Relaxed crystal structures

EuIn2 (P63/mmc), relaxed in PBE:
{"group": "P6_3/mmc", "cell": {"a": 5.037, "c": 7.815}, "sites": [["Eu", "2b", 0, 0, 0.25], ["In", "4f", "1/3", "2/3", 0.0432]]}

GdGa2 (P63/mmc), relaxed in PBE:
{"group": "P6_3/mmc", "cell": {"a": 4.244, "c": 8.343}, "sites": [["Gd", "2b", 0, 0, 0.25], ["Ga", "4f", "1/3", "2/3", 0.0083]]}

GdZn2 (P6/mmm), relaxed in PBE:
{"group": "P6/mmm", "cell": {"a": 4.505, "c": 3.556}, "sites": [["Gd", "1a", 0, 0, 0], ["Zn", "2d", "1/3", "2/3", 0.5]]}

GdMg2 (P6/mmm), relaxed in PBE:
{"group": "P6/mmm", "cell": {"a": 5.264, "c": 3.312}, "sites": [["Gd", "1a", 0, 0, 0], ["Mg", "2d", "1/3", "2/3", 0.5]]}

GdSc2 (P6/mmm), relaxed in PBE:
{"group": "P6/mmm", "cell": {"a": 5.348, "c": 3.273}, "sites": [["Gd", "1a", 0, 0, 0], ["Sc", "2d", "1/3", "2/3", 0.5]]}

GdSi2 (P6/mmm), relaxed in PBE:
{"group": "P6/mmm", "cell": {"a": 4.084, "c": 4.035}, "sites": [["Gd", "1a", 0, 0, 0], ["Si", "2d", "1/3", "2/3", 0.5]]}

Gd (P6/mmm), relaxed in PBE:
{"group": "P6/mmm", "cell": {"a": 5.678, "c": 3.546}, "sites": [["Gd", "1a", 0, 0, 0], ["Gd", "2d", "1/3", "2/3", 0.5]]}

GdAl2 (P6/mmm), relaxed in PBE:
{"group": "P6/mmm", "cell": {"a": 4.568, "c": 3.566}, "sites": [["Gd", "1a", 0, 0, 0], ["Al", "2d", "1/3", "2/3", 0.5]]}

GdCu2 (P6/mmm), relaxed in PBE:
{"group": "P6/mmm", "cell": {"a": 4.264, "c": 3.618}, "sites": [["Gd", "1a", 0, 0, 0], ["Cu", "2d", "1/3", "2/3", 0.5]]}

Gd2C (P63/mmc), relaxed in PBE:
{"group": "P6_3/mmc", "cell": {"a": 3.565, "c": 12.645}, "sites": [["C", "2b", 0, 0, 0.25], ["Gd", "4f", "1/3", "2/3", 0.1359]]}
